Relaxed point defects in NdTa3O9 (P21/m)

Each is one defect in a periodic cell, named by the atoms that it adds and removes. Nearby atoms may have rearranged, and its site needn't be the most stable one. Unless it was free, the lattice is the bulk crystal's, which may come from another functional.

Nd in place of one Ta atom (Nd9O72Ta23, charge -1, atomic moments summing to 0.9 μB), loosely relaxed in r2SCAN:
104
Lattice="-0.35 7.5459 8.2093 0.35 7.5459 -8.2093 -10.8079 7.5459 -0.0037" pbc="T T T"
Ta -10.39 15.027 -8.186
O -8.742 14.725 -7.204
O -5.965 10.869 -6.501
O -0.522 7.953 -6.433
Ta -7.72 11.362 -5.752
Ta -2.309 11.369 -5.763
Ta -2.248 7.501 -5.674
O -2.771 9.429 -5.643
Ta -7.733 15.036 -5.619
O -7.057 13.182 -5.454
Nd -5.02 9.414 -4.659
Nd -10.426 16.987 -4.648
O -3.779 7.255 -4.363
O -9.17 11.594 -4.386
O -3.781 11.598 -4.395
O -9.235 14.794 -4.42
O -6.676 10.957 -3.881
O -6.592 15.357 -3.932
O -1.292 7.847 -3.81
O -1.276 11.041 -3.849
Nd -0.024 5.658 -3.585
Nd -5.433 13.207 -3.602
O -8.833 9.41 -2.834
O -3.395 9.434 -2.793
O -8.961 17.165 -2.841
O -2.28 5.664 -2.554
O -2.261 13.202 -2.574
Ta -8.107 11.246 -2.476
Ta -2.743 11.27 -2.491
O -7.514 13.043 -2.516
Ta -2.776 7.597 -2.435
Nd -8.148 15.198 -2.103
O -4.532 7.104 -1.763
O -9.888 11.73 -1.751
O -4.508 11.742 -1.758
O -10.296 14.555 -1.749
O -4.446 14.598 -1.712
O -9.927 19.383 -1.744
O -1.67 3.417 -1.017
O -7.07 7.93 -1.026
O -7.07 10.818 -0.989
O -1.691 10.948 -1.008
O -7.084 18.563 -1.041
O -1.834 7.941 -0.882
O -6.615 15.998 -0.728
O -4.859 9.429 -0.154
O -10.358 16.954 -0.164
O -10.338 9.421 -0.108
O -4.778 16.981 -0.08
Ta -5.452 3.836 -0.021
Ta -0.113 7.475 -0.018
Ta -5.437 7.573 0.03
Ta -10.792 11.279 -0.023
Ta -5.41 11.256 -0.03
Ta -10.8 18.827 -0.038
O -5.978 13.19 0.089
Ta -5.289 14.943 0.079
O -5.89 5.669 0.158
O -0.484 13.192 0.177
O -0.51 5.619 0.297
O -9.054 14.767 0.819
O -9.105 11.691 0.944
O -3.737 4.107 0.961
O -3.756 7.15 1.007
O -3.757 11.724 0.987
O -3.605 14.707 1.01
O -9.136 19.214 0.978
O -0.912 3.326 1.747
O -6.321 8.004 1.703
O -6.299 10.892 1.727
O -0.924 10.889 1.736
O -0.925 7.978 1.798
O -6.228 15.433 1.834
Ta -8.073 11.375 2.44
Ta -2.677 11.368 2.449
Ta -8.07 15.037 2.388
Ta -2.685 7.495 2.477
O -3.165 9.438 2.543
O -8.541 16.96 2.501
O -8.538 9.447 2.561
O -7.427 13.207 2.743
O -2.045 5.657 2.785
O -2.022 13.191 2.805
Nd -10.785 16.972 3.539
Nd -5.397 9.423 3.565
O -4.121 7.27 3.849
O -4.134 11.613 3.833
O -9.545 11.687 3.768
O -9.529 14.8 3.754
O -7.041 11.052 4.349
O -7.038 15.39 4.348
O -1.62 7.84 4.382
O -1.639 11.019 4.361
Nd -0.383 5.687 4.619
Nd -5.797 13.219 4.605
O -3.748 9.428 5.439
O -8.036 13.247 5.592
Ta -8.533 11.304 5.683
Ta -3.102 11.271 5.721
Ta -8.49 15.167 5.703
Ta -3.066 7.606 5.766
O -4.866 11.75 6.446
O -10.249 14.664 6.447
O -1.995 7.907 7.224

Ta in place of one O atom (Nd8O71Ta25, charge +1), loosely relaxed in r2SCAN:
104
Lattice="-0.35 7.5459 8.2093 0.35 7.5459 -8.2093 -10.8079 7.5459 -0.0037" pbc="T T T"
Ta -10.431 15.08 -8.191
O -8.735 14.747 -7.192
O -0.582 7.948 -6.468
O -5.925 10.864 -6.45
Ta -2.333 7.484 -5.72
O -2.807 9.432 -5.664
Ta -2.333 11.381 -5.72
Ta -7.614 11.46 -5.665
Ta -7.709 15.075 -5.695
O -6.996 13.239 -5.421
Nd -10.475 16.978 -4.712
Nd -4.992 9.432 -4.598
O -3.792 7.255 -4.352
O -9.163 11.597 -4.41
O -3.792 11.61 -4.352
O -9.196 14.786 -4.392
O -1.296 7.828 -3.873
O -1.296 11.038 -3.873
O -6.681 11.044 -3.848
O -6.727 15.388 -3.759
Nd -0.046 5.627 -3.671
Nd -5.438 13.247 -3.487
O -8.863 16.979 -2.951
O -8.771 9.432 -2.844
O -3.367 9.433 -2.781
O -2.252 5.667 -2.548
Ta -2.729 7.599 -2.458
Ta -8.181 11.273 -2.454
Ta -2.729 11.267 -2.458
O -7.709 13.227 -2.505
O -2.253 13.199 -2.548
Ta -8.303 15.162 -2.415
O -10.069 14.531 -1.898
O -10.07 19.427 -1.897
O -9.93 11.712 -1.775
O -4.498 14.697 -1.754
O -4.482 7.126 -1.735
O -4.482 11.739 -1.735
O -1.659 3.448 -0.985
O -7.099 7.927 -1.001
O -1.613 8.037 -1.029
O -1.614 10.829 -1.029
O -7.099 10.937 -1.001
O -7.203 15.638 -0.87
O -7.203 18.319 -0.869
O -4.965 9.432 -0.164
O -4.94 16.978 -0.176
O -10.304 9.432 -0.093
Ta -10.761 15.139 -0.094
Ta -10.76 18.816 -0.094
Ta -5.353 3.787 -0.014
Ta -5.433 7.553 0.012
Ta -10.781 11.328 0.018
Ta -5.433 11.312 0.012
Ta -5.354 15.078 -0.014
O -5.94 5.638 0.061
O -5.941 13.226 0.061
O -0.273 5.691 0.216
O -0.273 13.174 0.217
Ta -8.475 16.978 0.226
O -3.755 4.162 0.995
O -3.747 7.146 0.961
O -9.085 11.664 1.017
O -3.747 11.718 0.961
O -3.755 14.702 0.995
O -9.038 14.914 0.969
O -9.038 19.042 0.969
O -0.932 3.37 1.741
O -0.944 7.977 1.684
O -0.944 10.888 1.685
O -6.285 7.978 1.777
O -6.285 10.887 1.777
O -6.275 15.547 1.76
Ta -2.686 7.513 2.426
Ta -2.685 11.352 2.426
O -8.539 16.978 2.391
O -3.199 9.432 2.535
Ta -8.059 11.335 2.514
Ta -7.964 14.95 2.544
O -8.531 9.432 2.565
O -2.062 5.67 2.76
O -7.346 13.172 2.788
O -2.062 13.194 2.76
Nd -10.766 16.978 3.441
Nd -5.399 9.433 3.654
O -4.13 7.26 3.849
O -9.546 11.625 3.817
O -4.13 11.605 3.849
O -9.513 14.813 3.8
O -1.621 7.858 4.342
O -1.621 11.007 4.343
O -7.031 15.366 4.361
Nd -0.396 5.692 4.538
O -7.076 11.023 4.45
Nd -5.788 13.164 4.722
O -3.707 9.433 5.449
Ta -3.047 7.605 5.719
Ta -3.047 11.261 5.719
O -8.059 13.184 5.705
Ta -8.653 11.249 5.795
Ta -8.531 15.138 5.755
O -10.28 14.699 6.434
O -4.848 11.714 6.456
O -2.009 7.871 7.224

Ta in place of one O atom (Nd8O71Ta25, charge +3), loosely relaxed in r2SCAN:
104
Lattice="-0.35 7.5459 8.2093 0.35 7.5459 -8.2093 -10.8079 7.5459 -0.0037" pbc="T T T"
O -8.758 14.72 -7.208
O -0.543 7.987 -6.467
O -5.935 10.89 -6.448
Ta -2.295 7.493 -5.738
O -2.773 9.432 -5.664
Ta -2.295 11.371 -5.738
Ta -7.646 11.465 -5.697
Ta -7.708 15.08 -5.744
O -7.033 13.247 -5.429
Nd -4.993 9.433 -4.64
Nd -10.451 16.978 -4.609
O -3.767 7.257 -4.373
O -9.175 11.602 -4.403
O -3.767 11.608 -4.373
O -9.168 14.817 -4.347
O -1.281 7.817 -3.865
O -6.698 11.03 -3.875
O -1.281 11.048 -3.865
O -6.692 15.398 -3.786
Nd -0.045 5.645 -3.61
Nd -5.401 13.219 -3.544
O -8.792 9.432 -2.837
O -3.375 9.433 -2.799
O -8.84 16.978 -2.648
O -2.268 5.663 -2.546
Ta -2.747 7.601 -2.483
Ta -8.164 11.256 -2.466
Ta -2.747 11.265 -2.482
O -7.643 13.213 -2.52
O -2.268 13.203 -2.546
Ta -8.182 15.105 -2.486
O -4.497 7.125 -1.758
O -9.906 11.744 -1.76
O -4.496 11.741 -1.757
O -9.96 14.618 -1.803
O -4.518 14.692 -1.764
O -9.96 19.338 -1.804
O -1.655 3.412 -0.989
O -7.095 7.938 -1.009
O -1.646 8.009 -1.028
O -7.095 10.926 -1.009
O -1.646 10.857 -1.028
O -7.29 15.62 -0.834
O -7.29 18.335 -0.834
O -4.955 9.432 -0.164
O -5.013 16.978 -0.198
O -10.241 9.433 -0.146
Ta -5.358 3.797 -0.001
Ta -0.065 7.482 -0.038
Ta -10.783 7.589 -0.002
Ta -5.419 7.55 -0.01
Ta -10.783 11.277 -0.002
Ta -5.419 11.314 -0.01
Ta -0.065 11.384 -0.038
Ta -5.358 15.067 -0.001
O -5.944 5.645 0.067
O -5.944 13.22 0.067
O -0.387 5.649 0.2
O -0.386 13.216 0.2
Ta -8.514 16.978 0.275
O -3.747 4.141 0.99
O -3.746 7.152 0.972
O -9.107 11.691 1.001
O -3.746 11.712 0.973
O -3.747 14.723 0.99
O -9.108 14.889 0.957
O -9.108 19.068 0.957
O -0.893 3.332 1.742
O -0.913 8.009 1.687
O -0.913 10.856 1.687
O -6.304 7.986 1.754
O -6.304 10.879 1.754
O -6.285 15.521 1.761
O -8.579 16.978 2.326
Ta -2.684 7.497 2.441
Ta -2.683 11.367 2.44
O -3.141 9.432 2.541
Ta -8.059 11.331 2.465
Ta -7.996 14.945 2.513
O -8.567 9.433 2.581
O -2.014 5.668 2.746
O -2.014 13.196 2.745
O -7.383 13.164 2.78
Nd -10.806 16.978 3.537
Nd -5.364 9.433 3.605
O -4.121 7.264 3.828
O -4.121 11.602 3.827
O -9.525 14.809 3.806
O -9.518 11.593 3.862
O -7.048 15.381 4.334
O -1.624 7.838 4.359
O -7.042 11.013 4.424
O -1.625 11.027 4.359
Nd -0.395 5.674 4.599
Nd -5.751 13.191 4.665
O -3.712 9.433 5.432
Ta -3.067 7.604 5.733
Ta -8.532 11.305 5.723
Ta -3.067 11.262 5.732
O -7.993 13.198 5.689
Ta -8.514 15.155 5.743
O -4.868 11.718 6.445
O -10.256 14.667 6.449
O -2.005 7.908 7.221

Ta in place of one O atom (Nd8O71Ta25, charge +5), loosely relaxed in r2SCAN:
104
Lattice="-0.35 7.5459 8.2093 0.35 7.5459 -8.2093 -10.8079 7.5459 -0.0037" pbc="T T T"
O -0.558 7.994 -6.492
O -5.955 10.858 -6.458
Ta -2.338 7.489 -5.753
Ta -7.7 11.308 -5.754
Ta -2.338 11.375 -5.753
O -2.757 9.432 -5.643
Ta -7.711 14.863 -5.565
O -6.967 13.152 -5.446
Nd -10.504 16.978 -4.654
Nd -4.997 9.433 -4.596
O -3.764 7.271 -4.364
O -9.171 11.622 -4.362
O -3.764 11.594 -4.364
O -9.243 14.823 -4.395
O -6.711 15.395 -3.898
O -1.269 7.825 -3.814
O -6.679 11.023 -3.826
O -1.269 11.039 -3.814
Nd -0.072 5.653 -3.555
Nd -5.384 13.183 -3.526
O -8.793 9.432 -2.813
O -8.774 16.978 -2.85
O -3.357 9.432 -2.743
O -7.652 13.214 -2.561
O -2.304 5.65 -2.535
Ta -2.701 7.608 -2.464
Ta -8.183 11.295 -2.54
Ta -2.701 11.257 -2.464
O -2.304 13.214 -2.535
Ta -8.177 15.154 -2.407
O -4.526 7.147 -1.76
O -4.526 11.718 -1.76
O -9.913 11.758 -1.753
O -9.905 14.668 -1.724
O -4.51 14.665 -1.74
O -9.905 19.288 -1.724
O -1.627 3.329 -1.004
O -1.656 7.881 -0.955
O -1.656 10.983 -0.956
O -7.107 15.492 -0.975
O -7.106 18.466 -0.975
O -7.275 8.066 -0.895
O -7.275 10.799 -0.895
O -9.958 9.432 -0.164
O -5.044 9.432 -0.172
O -4.942 16.978 -0.156
Ta -5.373 7.5 -0.054
Ta -5.373 11.365 -0.054
O -10.251 16.978 -0.114
Ta -0.063 3.84 -0.004
Ta -0.063 15.025 -0.004
Ta -10.792 15.141 0.042
Ta -5.408 15.101 0.005
Ta -10.792 18.815 0.042
Ta -5.407 18.855 0.005
O -5.956 5.672 0.094
O -5.956 13.193 0.094
O -0.404 5.638 0.203
O -0.404 13.227 0.203
Ta -8.105 9.433 0.494
O -3.744 4.172 0.985
O -9.045 7.515 1.006
O -9.045 11.35 1.005
O -9.121 14.676 1.016
O -3.745 14.692 0.985
O -9.12 19.28 1.016
O -3.856 7.205 1.072
O -3.857 11.66 1.073
O -6.59 8.148 1.582
O -6.59 10.717 1.581
O -0.908 3.325 1.717
O -0.912 7.975 1.757
O -0.912 10.889 1.756
O -6.306 15.553 1.751
Ta -2.668 7.49 2.502
Ta -2.668 11.374 2.502
Ta -8.049 15.104 2.455
O -8.597 16.978 2.536
O -3.118 9.432 2.573
Ta -8.06 11.548 2.644
O -2.025 5.657 2.771
O -2.025 13.207 2.771
O -7.316 13.259 2.762
Nd -5.366 9.432 3.524
Nd -10.817 16.978 3.607
O -9.592 11.587 3.814
O -9.52 14.788 3.848
O -4.15 7.279 3.857
O -4.15 11.585 3.857
O -7.061 11.015 4.311
O -1.654 7.817 4.368
O -1.654 11.047 4.368
O -7.029 15.388 4.383
Nd -0.422 5.665 4.654
Nd -5.733 13.227 4.683
O -3.757 9.432 5.432
O -8.001 13.196 5.648
Ta -8.533 15.116 5.669
Ta -3.115 7.613 5.756
Ta -8.527 11.256 5.802
Ta -3.114 11.252 5.756
O -4.859 11.745 6.47
O -10.263 14.652 6.456
O -1.978 7.989 7.205

Ta in place of one O atom (Nd8O71Ta25, charge +7), relaxed in r2SCAN:
104
Lattice="-0.35 7.5459 8.2093 0.35 7.5459 -8.2093 -10.8079 7.5459 -0.0037" pbc="T T T"
O -8.801 14.656 -7.21
O -6.137 10.814 -6.609
O -0.559 8.015 -6.463
Ta -7.715 15.092 -5.782
Ta -2.298 7.504 -5.7
Ta -2.298 11.36 -5.7
O -2.811 9.432 -5.648
Ta -7.787 11.482 -5.577
O -7.067 13.218 -5.497
Nd -5.016 9.433 -4.615
Nd -10.451 16.978 -4.587
O -3.79 7.283 -4.354
O -9.288 11.633 -4.428
O -3.789 11.581 -4.354
O -9.178 14.811 -4.351
O -6.739 11.09 -3.914
O -6.683 15.377 -3.855
O -1.304 7.823 -3.848
O -1.304 11.041 -3.847
Nd -0.08 5.681 -3.563
Nd -5.399 13.223 -3.593
O -8.771 9.432 -2.855
O -3.389 9.432 -2.753
O -8.806 16.978 -2.734
O -7.662 13.202 -2.554
Ta -8.17 15.106 -2.564
O -2.285 5.665 -2.528
O -2.285 13.2 -2.528
Ta -2.752 7.605 -2.446
Ta -8.182 11.26 -2.402
Ta -2.752 11.26 -2.446
O -4.512 7.117 -1.753
O -4.511 11.748 -1.753
O -4.504 14.682 -1.796
O -9.91 11.762 -1.72
O -9.902 14.67 -1.707
O -9.902 19.286 -1.707
O -1.639 3.391 -0.995
O -7.099 7.955 -0.987
O -1.567 7.987 -1.017
O -7.099 10.911 -0.987
O -1.566 10.879 -1.017
O -7.222 15.578 -0.93
O -7.222 18.379 -0.93
O -4.909 9.432 -0.158
Ta -5.282 3.935 -0.079
O -10.176 9.433 -0.144
Ta -5.282 14.93 -0.079
O -5.379 16.978 -0.083
Ta -0.076 7.338 0.007
Ta -10.799 7.649 0.024
Ta -5.396 7.581 -0.01
Ta -10.799 11.217 0.024
Ta -5.396 11.284 -0.009
Ta -0.076 11.527 0.007
O -5.969 5.656 0.1
O -5.968 13.209 0.1
O -0.507 5.618 0.244
O -0.506 13.247 0.245
Ta -7.52 16.979 0.499
O -9.087 15.425 0.856
O -9.086 18.533 0.857
O -3.755 4.123 0.999
O -3.743 7.138 0.959
O -3.742 11.726 0.959
O -9.151 11.755 0.999
O -3.755 14.743 0.998
O -6.487 15.597 1.6
O -0.91 3.303 1.746
O -6.316 7.988 1.729
O -0.89 7.991 1.688
O -6.317 10.877 1.729
O -0.89 10.873 1.688
Ta -2.684 7.487 2.431
Ta -8.066 11.32 2.427
Ta -2.684 11.376 2.431
O -8.596 9.433 2.522
O -3.094 9.432 2.535
Ta -8.137 14.929 2.631
O -8.328 16.978 2.582
O -7.417 13.193 2.712
O -2.022 5.656 2.759
O -2.022 13.208 2.758
Nd -10.828 16.978 3.509
Nd -5.347 9.433 3.587
O -4.102 7.273 3.818
O -4.102 11.592 3.818
O -9.639 14.778 3.781
O -9.528 11.6 3.858
O -7.09 15.321 4.295
O -1.606 7.828 4.36
O -7.034 11.034 4.355
O -1.606 11.036 4.36
Nd -0.43 5.637 4.647
Nd -5.75 13.188 4.617
O -3.721 9.432 5.457
Ta -8.52 11.304 5.645
Ta -3.023 7.617 5.699
Ta -3.023 11.248 5.699
O -8.013 13.209 5.655
Ta -8.532 15.15 5.807
O -4.854 11.729 6.413
O -10.26 14.649 6.489
O -1.988 7.929 7.214

Ta in place of one O atom (Nd8O71Ta25, charge -1), loosely relaxed in r2SCAN:
104
Lattice="-0.35 7.5459 8.2093 0.35 7.5459 -8.2093 -10.8079 7.5459 -0.0037" pbc="T T T"
O -0.581 7.962 -6.472
O -5.946 10.916 -6.45
Ta -2.342 7.497 -5.75
O -2.823 9.432 -5.668
Ta -2.345 11.366 -5.749
Ta -7.696 11.465 -5.721
O -7.116 13.224 -5.389
Nd -5.081 9.432 -4.639
Nd -10.491 16.977 -4.59
O -3.81 7.254 -4.387
O -3.811 11.611 -4.387
O -9.185 14.935 -4.359
O -9.183 11.599 -4.313
O -1.321 7.818 -3.848
O -6.694 11.041 -3.769
O -1.321 11.045 -3.847
O -6.666 15.415 -3.766
Nd -0.027 5.712 -3.614
Nd -5.475 13.231 -3.63
O -3.4 9.432 -2.807
O -8.852 16.978 -2.675
O -2.255 5.67 -2.568
O -8.83 9.433 -2.638
O -2.256 13.194 -2.569
Ta -2.776 7.593 -2.467
Ta -8.183 11.309 -2.461
Ta -2.776 11.271 -2.467
O -7.665 13.2 -2.48
Ta -8.152 15.166 -2.473
O -4.528 7.117 -1.769
O -4.529 11.747 -1.77
O -9.963 11.837 -1.779
O -4.507 14.682 -1.77
O -9.925 14.646 -1.745
O -9.927 19.31 -1.747
O -1.714 3.457 -0.971
O -1.682 7.923 -1.003
O -1.682 10.942 -1.002
O -1.713 15.409 -0.971
O -7.111 15.474 -0.969
O -7.111 18.483 -0.97
O -7.186 8.047 -0.854
O -7.19 10.815 -0.855
O -10.49 9.435 -0.237
O -4.952 9.432 -0.209
O -4.942 16.978 -0.158
O -10.303 16.98 -0.146
Ta -0.032 3.872 0.004
Ta -0.025 15 -0.001
Ta -10.794 15.121 -0.015
Ta -5.429 15.093 -0.008
Ta -10.795 18.844 -0.014
Ta -5.429 18.862 -0.009
O -5.903 5.665 0.055
Ta -5.33 7.52 0.071
Ta -5.331 11.343 0.07
O -5.903 13.198 0.054
O -0.506 5.694 0.209
Ta -8.485 9.428 0.168
O -0.503 13.174 0.208
O -9.1 7.464 0.941
O -9.101 11.395 0.936
O -3.75 4.165 0.984
O -3.654 7.156 0.963
O -3.656 11.706 0.963
O -9.155 14.707 1.013
O -3.75 14.698 0.984
O -9.153 19.25 1.012
O -0.931 3.357 1.739
O -6.134 7.882 1.799
O -0.882 7.996 1.759
O -0.882 10.869 1.759
O -6.137 10.981 1.797
O -6.296 15.495 1.76
Ta -2.623 7.502 2.492
Ta -8.024 7.958 2.529
O -3.119 9.432 2.538
Ta -8.025 10.906 2.528
Ta -2.623 11.362 2.492
Ta -8.047 14.945 2.489
O -8.502 16.979 2.629
O -2.021 5.654 2.768
O -7.467 13.187 2.82
O -2.019 13.21 2.768
Nd -5.347 9.433 3.583
Nd -10.714 16.978 3.554
O -4.106 7.255 3.828
O -9.535 11.474 3.849
O -4.106 11.61 3.828
O -9.533 14.812 3.897
O -1.605 7.82 4.359
O -7.017 10.996 4.443
O -1.605 11.045 4.36
O -7.045 15.37 4.441
Nd -0.377 5.606 4.592
Nd -5.827 13.179 4.579
O -3.677 9.432 5.44
Ta -3.093 7.585 5.739
Ta -8.502 11.246 5.735
Ta -3.094 11.28 5.738
O -8.016 13.21 5.73
Ta -8.536 15.103 5.752
O -4.858 11.729 6.439
O -10.317 14.571 6.425

Ta in place of one O atom (Nd8O71Ta25, charge +2, atomic moments summing to 0.7 μB), loosely relaxed in r2SCAN:
104
Lattice="-0.35 7.5459 8.2093 0.35 7.5459 -8.2093 -10.8079 7.5459 -0.0037" pbc="T T T"
O -8.742 14.738 -7.21
O -0.557 7.969 -6.466
O -5.932 10.877 -6.449
Ta -2.311 7.49 -5.733
O -2.788 9.432 -5.667
Ta -2.31 11.373 -5.733
Ta -7.635 11.454 -5.678
Ta -7.705 15.073 -5.731
O -7.016 13.241 -5.428
Nd -4.993 9.433 -4.624
Nd -10.451 16.978 -4.649
O -3.777 7.258 -4.367
O -9.17 11.604 -4.398
O -3.776 11.607 -4.367
O -9.176 14.8 -4.375
O -1.286 7.823 -3.87
O -6.685 11.036 -3.857
O -1.286 11.041 -3.87
O -6.7 15.386 -3.78
Nd -0.045 5.64 -3.628
Nd -5.412 13.224 -3.525
O -8.784 9.432 -2.839
O -3.372 9.433 -2.794
O -8.834 16.978 -2.781
O -2.263 5.665 -2.548
Ta -2.738 7.601 -2.473
Ta -8.17 11.259 -2.46
Ta -2.738 11.264 -2.472
O -7.663 13.213 -2.521
O -2.264 13.2 -2.549
Ta -8.214 15.117 -2.471
O -4.49 7.127 -1.75
O -9.914 11.733 -1.768
O -9.99 14.594 -1.846
O -4.515 14.693 -1.76
O -9.992 19.364 -1.849
O -4.489 11.739 -1.75
O -1.662 3.432 -0.986
O -7.097 7.935 -1.003
O -1.636 8.02 -1.027
O -1.636 10.845 -1.027
O -7.096 10.929 -1.003
O -7.274 15.616 -0.853
O -7.272 18.341 -0.853
O -4.956 9.433 -0.167
O -4.998 16.978 -0.201
O -10.28 9.432 -0.128
Ta -5.365 3.794 -0.006
Ta -0.019 7.548 -0.048
Ta -10.786 7.558 0.005
Ta -5.424 7.553 -0.002
Ta -10.784 11.303 0.004
Ta -5.424 11.313 -0.002
Ta -0.016 11.313 -0.049
Ta -5.365 15.072 -0.006
O -5.944 5.644 0.063
O -5.945 13.221 0.062
O -0.322 5.672 0.202
O -0.321 13.192 0.203
Ta -8.527 16.981 0.276
O -3.757 4.144 0.991
O -3.747 7.146 0.967
O -9.092 11.672 0.999
O -3.747 11.718 0.967
O -3.757 14.72 0.991
O -9.086 14.898 0.974
O -9.086 19.061 0.975
O -0.906 3.349 1.743
O -0.937 7.994 1.694
O -0.936 10.87 1.694
O -6.29 7.983 1.762
O -6.29 10.882 1.762
O -6.283 15.534 1.76
Ta -2.69 7.502 2.437
Ta -2.689 11.362 2.437
O -8.56 16.979 2.397
O -3.172 9.432 2.538
Ta -8.055 11.338 2.478
Ta -7.985 14.957 2.531
O -8.541 9.433 2.58
O -2.036 5.668 2.752
O -7.366 13.17 2.78
O -2.036 13.197 2.752
Nd -10.79 16.979 3.497
Nd -5.379 9.433 3.623
O -4.128 7.262 3.838
O -9.526 11.611 3.834
O -4.128 11.604 3.838
O -9.52 14.808 3.811
O -1.627 7.845 4.355
O -7.05 11.025 4.43
O -1.626 11.02 4.355
O -7.036 15.375 4.352
Nd -0.395 5.679 4.58
Nd -5.763 13.187 4.684
O -3.713 9.433 5.44
Ta -3.063 7.604 5.728
Ta -8.566 11.293 5.739
Ta -3.063 11.262 5.728
O -8.013 13.198 5.689
Ta -8.52 15.151 5.749
O -4.865 11.718 6.449
O -10.265 14.679 6.441
O -2.012 7.887 7.224

Ta in place of one O atom (Nd8O71Ta25, charge +4, atomic moments summing to 0.8 μB), loosely relaxed in r2SCAN:
104
Lattice="-0.35 7.5459 8.2093 0.35 7.5459 -8.2093 -10.8079 7.5459 -0.0037" pbc="T T T"
O -8.772 14.689 -7.21
O -0.541 7.988 -6.466
O -5.971 10.893 -6.462
Ta -7.713 15.092 -5.76
Ta -2.297 7.492 -5.734
O -2.767 9.432 -5.66
Ta -2.297 11.372 -5.734
Ta -7.653 11.491 -5.661
O -7.035 13.255 -5.428
Nd -4.997 9.433 -4.661
Nd -10.459 16.978 -4.595
O -3.768 7.263 -4.369
O -9.185 11.611 -4.408
O -3.768 11.602 -4.369
O -9.168 14.813 -4.351
O -1.282 7.814 -3.859
O -6.709 11.028 -3.887
O -1.282 11.05 -3.859
O -6.682 15.397 -3.81
Nd -0.053 5.651 -3.592
Nd -5.388 13.222 -3.539
O -8.792 9.432 -2.842
O -3.38 9.433 -2.797
O -8.817 16.978 -2.704
O -2.275 5.664 -2.54
Ta -2.748 7.605 -2.479
Ta -8.169 11.256 -2.452
Ta -2.748 11.26 -2.479
O -7.64 13.21 -2.537
O -2.275 13.201 -2.54
Ta -8.166 15.104 -2.518
O -4.496 7.125 -1.757
O -4.495 11.74 -1.756
O -9.932 14.648 -1.769
O -4.518 14.696 -1.761
O -9.932 19.309 -1.769
O -9.904 11.753 -1.746
O -1.65 3.41 -0.983
O -7.098 7.938 -1.006
O -1.628 8.013 -1.028
O -7.098 10.926 -1.007
O -1.627 10.852 -1.029
O -7.292 15.633 -0.861
O -7.292 18.324 -0.862
O -4.957 9.432 -0.164
O -5.024 16.978 -0.181
O -10.235 9.432 -0.148
Ta -5.357 3.801 0
Ta -5.412 7.549 -0.01
Ta -0.082 7.45 -0.024
Ta -10.787 7.601 0.006
Ta -10.787 11.264 0.005
Ta -5.412 11.316 -0.01
Ta -0.082 11.415 -0.025
Ta -5.357 15.063 0
O -5.947 5.646 0.065
O -5.948 13.219 0.065
O -0.44 5.653 0.194
O -0.44 13.212 0.194
Ta -8.445 16.978 0.284
O -9.084 14.971 0.931
O -9.084 18.986 0.931
O -3.754 4.141 0.995
O -3.746 7.154 0.979
O -9.121 11.722 0.999
O -3.745 11.71 0.979
O -3.754 14.723 0.995
O -0.891 3.331 1.743
O -6.314 7.989 1.745
O -0.906 8 1.695
O -6.314 10.876 1.745
O -0.906 10.864 1.694
O -6.321 15.518 1.748
O -8.554 16.979 2.322
Ta -2.683 7.494 2.45
Ta -8.063 11.32 2.449
Ta -2.682 11.37 2.45
O -3.124 9.432 2.547
Ta -8.003 14.92 2.549
O -8.588 9.433 2.558
O -2.011 5.666 2.752
O -7.384 13.156 2.782
O -2.011 13.199 2.752
Nd -10.809 16.978 3.531
Nd -5.352 9.433 3.597
O -4.116 7.264 3.832
O -4.116 11.601 3.832
O -9.535 14.8 3.801
O -9.519 11.598 3.858
O -7.059 15.383 4.322
O -1.62 7.833 4.366
O -7.032 11.014 4.399
O -1.62 11.032 4.366
Nd -0.403 5.667 4.617
Nd -5.738 13.188 4.67
O -3.708 9.433 5.436
Ta -3.064 7.606 5.736
Ta -8.516 11.307 5.691
Ta -3.064 11.259 5.736
O -7.991 13.202 5.673
Ta -8.52 15.155 5.758
O -4.868 11.715 6.448
O -10.255 14.658 6.463
O -2 7.91 7.227
